Relaxed crystal structures

LaFe2GeC (Cmcm), relaxed in r2SCAN:
{"group": "Cmcm", "cell": {"a": 3.936, "b": 11.142, "c": 7.278}, "sites": [["La", "4c", 0, 0.5488, 0.25], ["Fe", "8f", 0, 0.8385, 0.0586], ["Ge", "4c", 0, 0.2702, 0.25], ["C", "4a", 0, 0, 0]]}

ThFe2GaC (Cmcm), relaxed in r2SCAN:
{"group": "Cmcm", "cell": {"a": 3.766, "b": 11.06, "c": 7.432}, "sites": [["Th", "4c", 0, 0.542, 0.25], ["Fe", "8f", 0, 0.8325, 0.0537], ["Ga", "4c", 0, 0.2666, 0.25], ["C", "4a", 0, 0, 0]]}

ThCr2GeC (Cmcm), relaxed in PBEsol:
{"group": "Cmcm", "cell": {"a": 3.801, "b": 10.756, "c": 7.35}, "sites": [["Th", "4c", 0, 0.5408, 0.25], ["Cr", "8f", 0, 0.8272, 0.0589], ["Ge", "4c", 0, 0.2623, 0.25], ["C", "4a", 0, 0, 0]]}

YMn2AlC (Cmcm), relaxed in PBEsol:
{"group": "Cmcm", "cell": {"a": 3.952, "b": 10.369, "c": 6.795}, "sites": [["Y", "4c", 0, 0.5435, 0.25], ["Mn", "8f", 0, 0.8325, 0.0781], ["Al", "4c", 0, 0.2589, 0.25], ["C", "4a", 0, 0, 0]]}

YMn2AlC (Cmcm), relaxed in r2SCAN:
{"group": "Cmcm", "cell": {"a": 3.842, "b": 10.966, "c": 7.274}, "sites": [["Y", "4c", 0, 0.5439, 0.25], ["Mn", "8f", 0, 0.8357, 0.0616], ["Al", "4c", 0, 0.2636, 0.25], ["C", "4a", 0, 0, 0]]}

CrMn2SiC (Cmcm), relaxed in PBEsol:
{"group": "Cmcm", "cell": {"a": 2.721, "b": 9.837, "c": 7.527}, "sites": [["Cr", "4c", 0, 0.0273, 0.25], ["Mn", "8f", 0, 0.369, 0.0377], ["Si", "4c", 0, 0.7438, 0.25], ["C", "4a", 0, 0, 0]]}

CrMn2SiC (Cmcm), relaxed in r2SCAN:
{"group": "Cmcm", "cell": {"a": 2.92, "b": 9.939, "c": 7.701}, "sites": [["Cr", "4c", 0, 0.0512, 0.25], ["Mn", "8f", 0, 0.366, 0.0395], ["Si", "4c", 0, 0.7498, 0.25], ["C", "4a", 0, 0, 0]]}

Mn3C2 (Cmcm), relaxed in r2SCAN:
{"group": "Cmcm", "cell": {"a": 2.849, "b": 9.295, "c": 6.936}, "sites": [["Mn", "4c", 0, 0.0905, 0.25], ["Mn", "8f", 0, 0.3594, 0.0689], ["C", "4c", 0, 0.7372, 0.25], ["C", "4a", 0, 0, 0]]}

Cr3CAs (Cmcm), relaxed in PBEsol:
{"group": "Cmcm", "cell": {"a": 2.907, "b": 10.113, "c": 7.428}, "sites": [["Cr", "4c", 0, 0.037, 0.25], ["Cr", "8f", 0, 0.3747, 0.0498], ["As", "4c", 0, 0.7376, 0.25], ["C", "4a", 0, 0, 0]]}
